Relaxed point defects in Fe2Ni5Co5 (P4/mmm)

Each is one defect in a periodic cell, named by the atoms that it adds and removes. Nearby atoms may have rearranged, and its site needn't be the most stable one. Unless it was free, the lattice is the bulk crystal's, which may come from another functional.

One Fe vacancy (Co40Fe15Ni40, net moment 146.2 μB), relaxed in r2SCAN:
95
Lattice="7.0107 7.0107 0 -7.0107 7.0107 0 0 0 10.5965" pbc="T T T"
Fe -1.663 3.418 0
Fe 1.663 3.418 0
Fe -3.505 5.258 0
Fe 0 5.251 0
Fe 3.505 5.258 0
Fe -1.751 7.013 0
Fe 1.751 7.013 0
Fe -5.348 7.098 0
Fe 5.348 7.098 0
Fe -3.515 8.763 0
Fe 0 8.763 0
Fe 3.515 8.763 0
Fe -1.751 10.514 0
Fe 1.751 10.514 0
Fe 0 12.275 0
Ni 0 0.006 1.823
Ni -1.745 1.753 1.824
Ni 1.745 1.753 1.824
Ni -3.496 3.505 1.796
Ni 0 3.5 1.823
Ni 3.496 3.505 1.796
Ni -5.259 5.265 1.798
Ni -1.752 5.251 1.798
Ni 1.752 5.251 1.798
Ni 5.259 5.265 1.798
Ni -3.514 7.011 1.796
Ni 0 7.011 1.808
Ni 3.514 7.011 1.796
Ni -1.754 8.763 1.811
Ni 1.754 8.763 1.811
Ni 0 10.516 1.808
Co -3.505 5.258 3.548
Co 0 5.255 3.548
Co 3.505 5.258 3.548
Co -1.757 7.008 3.549
Co 1.757 7.008 3.549
Co -3.51 8.763 3.547
Co 3.51 8.763 3.547
Co -1.757 10.519 3.549
Co 1.757 10.519 3.549
Co 0 12.272 3.548
Co 0 1.753 3.552
Co -1.755 3.51 3.56
Co 1.755 3.51 3.56
Co -5.256 7.006 3.56
Co 5.256 7.006 3.56
Co 0 8.763 3.556
Co 0 -0.001 5.298
Ni -1.753 1.753 5.298
Ni 1.753 1.753 5.298
Co -3.505 3.506 5.298
Co 0 3.506 5.298
Co 3.505 3.506 5.298
Ni -1.753 5.261 5.298
Ni 1.753 5.261 5.298
Co -3.506 7.01 5.298
Co 0 7.011 5.298
Co 3.506 7.01 5.298
Ni -1.755 8.763 5.298
Ni 1.755 8.763 5.298
Co 0 10.516 5.298
Ni -1.753 12.266 5.298
Ni 1.753 12.266 5.298
Co 0 1.753 7.044
Co -1.755 3.51 7.037
Co 1.755 3.51 7.037
Co -3.505 5.258 7.049
Co 0 5.255 7.048
Co 3.505 5.258 7.049
Co -5.256 7.006 7.037
Co -1.757 7.008 7.048
Co 1.757 7.008 7.048
Co 5.256 7.006 7.037
Co -3.51 8.763 7.049
Co 0 8.763 7.041
Co 3.51 8.763 7.049
Co -1.757 10.519 7.048
Co 1.757 10.519 7.048
Co 0 12.272 7.048
Ni 0 0.006 8.773
Ni -1.745 1.753 8.772
Ni 1.745 1.753 8.772
Ni -3.496 3.505 8.801
Ni 0 3.5 8.773
Ni 3.496 3.505 8.801
Ni -5.259 5.265 8.798
Ni -1.752 5.251 8.798
Ni 1.752 5.251 8.798
Ni 5.259 5.265 8.798
Ni -3.514 7.011 8.801
Ni 0 7.011 8.789
Ni 3.514 7.011 8.801
Ni -1.754 8.763 8.786
Ni 1.754 8.763 8.786
Ni 0 10.516 8.789

One Co vacancy (Co39Fe16Ni40, net moment 147 μB), relaxed in r2SCAN:
95
Lattice="7.0107 7.0107 0 -7.0107 7.0107 0 0 0 10.5965" pbc="T T T"
Fe 0 1.753 0.018
Fe -1.749 3.503 0.007
Fe 1.749 3.503 0.007
Fe -3.505 5.258 0
Fe 0 5.251 0.011
Fe 3.505 5.258 0
Fe -5.262 7.013 0.007
Fe -1.754 7.01 0.004
Fe 1.754 7.01 0.004
Fe 5.262 7.013 0.007
Fe -3.514 8.763 0.014
Fe 0 8.763 -0.001
Fe 3.514 8.763 0.014
Fe -1.754 10.517 0.004
Fe 1.754 10.517 0.004
Fe 0 12.276 0.011
Ni 0 0.007 1.818
Ni -1.744 1.753 1.825
Ni 1.744 1.753 1.825
Ni -3.507 3.508 1.814
Ni 0 3.498 1.818
Ni 3.507 3.508 1.814
Ni -5.254 5.259 1.82
Ni -1.757 5.257 1.82
Ni 1.757 5.257 1.82
Ni 5.254 5.259 1.82
Ni -3.504 7.008 1.814
Ni 0 7.01 1.813
Ni 3.504 7.008 1.814
Ni -1.752 8.763 1.819
Ni 1.752 8.763 1.819
Ni 0 10.516 1.813
Co -1.727 3.482 3.553
Co 1.727 3.482 3.553
Co 0 5.234 3.551
Co -3.505 5.258 3.554
Co 3.505 5.258 3.554
Co -5.284 7.035 3.553
Co -1.751 7.013 3.556
Co 1.751 7.013 3.556
Co 5.284 7.035 3.553
Co -3.521 8.763 3.556
Co 0 8.763 3.554
Co 3.521 8.763 3.556
Co -1.751 10.514 3.556
Co 1.751 10.514 3.556
Co 0 12.293 3.551
Co 0 0.001 5.302
Ni -1.735 1.753 5.284
Ni 1.735 1.753 5.284
Co -3.506 3.506 5.295
Co 0 3.504 5.302
Co 3.506 3.506 5.295
Ni -5.258 5.262 5.291
Ni -1.753 5.254 5.291
Ni 1.753 5.254 5.291
Ni 5.258 5.262 5.291
Co -3.505 7.011 5.295
Co 0 7.011 5.293
Co 3.505 7.011 5.295
Ni -1.749 8.763 5.297
Ni 1.749 8.763 5.297
Co 0 10.515 5.293
Co 0 1.753 7.027
Co -1.755 3.502 7.037
Co 1.755 3.502 7.037
Co 0 5.25 7.029
Co -3.505 5.258 7.041
Co 3.505 5.258 7.041
Co -5.256 7.014 7.037
Co -1.754 7.008 7.035
Co 1.754 7.008 7.035
Co 5.256 7.014 7.037
Co -3.512 8.763 7.031
Co 0 8.763 7.042
Co 3.512 8.763 7.031
Co -1.754 10.518 7.035
Co 1.754 10.518 7.035
Co 0 12.277 7.029
Ni 0 0.003 8.785
Ni -1.752 1.753 8.784
Ni 1.752 1.753 8.784
Ni -3.504 3.505 8.789
Ni 0 3.502 8.785
Ni 3.504 3.505 8.789
Ni -5.261 5.26 8.783
Ni -1.75 5.257 8.783
Ni 1.75 5.257 8.783
Ni 5.261 5.26 8.783
Ni -3.506 7.011 8.789
Ni 0 7.011 8.788
Ni 3.506 7.011 8.789
Ni -1.756 8.763 8.782
Ni 1.756 8.763 8.782
Ni 0 10.516 8.788

One Ni vacancy (Co40Fe16Ni39, net moment 148.4 μB), relaxed in r2SCAN:
95
Lattice="7.0107 7.0107 0 -7.0107 7.0107 0 0 0 10.5965" pbc="T T T"
Fe 0 1.753 0
Fe -1.75 3.505 0
Fe 1.753 3.505 0
Fe -3.506 5.26 0
Fe 0 5.256 0
Fe 3.505 5.256 0
Fe -5.258 7.011 0
Fe -1.755 7.011 0
Fe 1.753 7.007 0
Fe 5.26 7.011 0
Fe -3.505 8.763 0
Fe -0.004 8.763 0
Fe 3.509 8.763 0
Fe -1.755 10.516 0
Fe 1.753 10.52 0
Fe 0 12.271 0
Ni 0.002 0.002 1.814
Ni -1.745 1.753 1.823
Ni 1.753 1.753 1.812
Ni -3.504 3.507 1.812
Ni 0.002 3.503 1.814
Ni 3.503 3.503 1.814
Ni -5.258 5.266 1.823
Ni -1.753 5.258 1.819
Ni 1.753 5.25 1.823
Ni 5.258 5.258 1.819
Ni -3.507 7.013 1.814
Ni -0.001 7.009 1.812
Ni 3.507 7.009 1.812
Ni -1.76 8.763 1.823
Ni 1.753 8.763 1.808
Ni -0.001 10.517 1.812
Co 0.023 1.753 3.579
Co -1.752 3.502 3.561
Co 1.753 3.482 3.579
Co -3.508 5.259 3.561
Co 0.003 5.257 3.561
Co 3.502 5.257 3.561
Co -5.258 7.034 3.579
Co -1.754 7.014 3.561
Co 1.753 7.014 3.556
Co 5.259 7.014 3.561
Co -3.529 8.763 3.579
Co 0.003 8.763 3.556
Co 3.502 8.763 3.556
Co -1.754 10.513 3.561
Co 1.753 10.513 3.556
Co 0.003 12.27 3.561
Co 0.026 0.026 5.298
Ni -1.75 1.753 5.298
Co 0.026 3.479 5.298
Co 3.479 3.479 5.298
Ni -5.258 5.26 5.298
Ni -1.753 5.258 5.298
Ni 1.753 5.256 5.298
Ni 5.258 5.258 5.298
Co -3.532 7.037 5.298
Co 0.002 7.012 5.298
Co 3.504 7.012 5.298
Ni -1.755 8.763 5.298
Ni 1.753 8.763 5.298
Co 0.002 10.514 5.298
Co 3.504 10.514 5.298
Co 0.023 1.753 7.018
Co -1.752 3.502 7.036
Co 1.753 3.482 7.018
Co -3.508 5.259 7.036
Co 0.003 5.257 7.036
Co 3.502 5.257 7.036
Co -5.258 7.034 7.018
Co -1.754 7.014 7.036
Co 1.753 7.014 7.041
Co 5.259 7.014 7.036
Co -3.529 8.763 7.018
Co 0.003 8.763 7.041
Co 3.502 8.763 7.041
Co -1.754 10.513 7.036
Co 1.753 10.513 7.041
Co 0.003 12.27 7.036
Ni 0.002 0.002 8.783
Ni -1.745 1.753 8.774
Ni 1.753 1.753 8.785
Ni -3.504 3.507 8.785
Ni 0.002 3.503 8.783
Ni 3.503 3.503 8.783
Ni -5.258 5.266 8.774
Ni -1.753 5.258 8.778
Ni 1.753 5.25 8.774
Ni 5.258 5.258 8.778
Ni -3.507 7.013 8.783
Ni -0.001 7.009 8.785
Ni 3.507 7.009 8.785
Ni -1.76 8.763 8.774
Ni 1.753 8.763 8.788
Ni -0.001 10.517 8.785
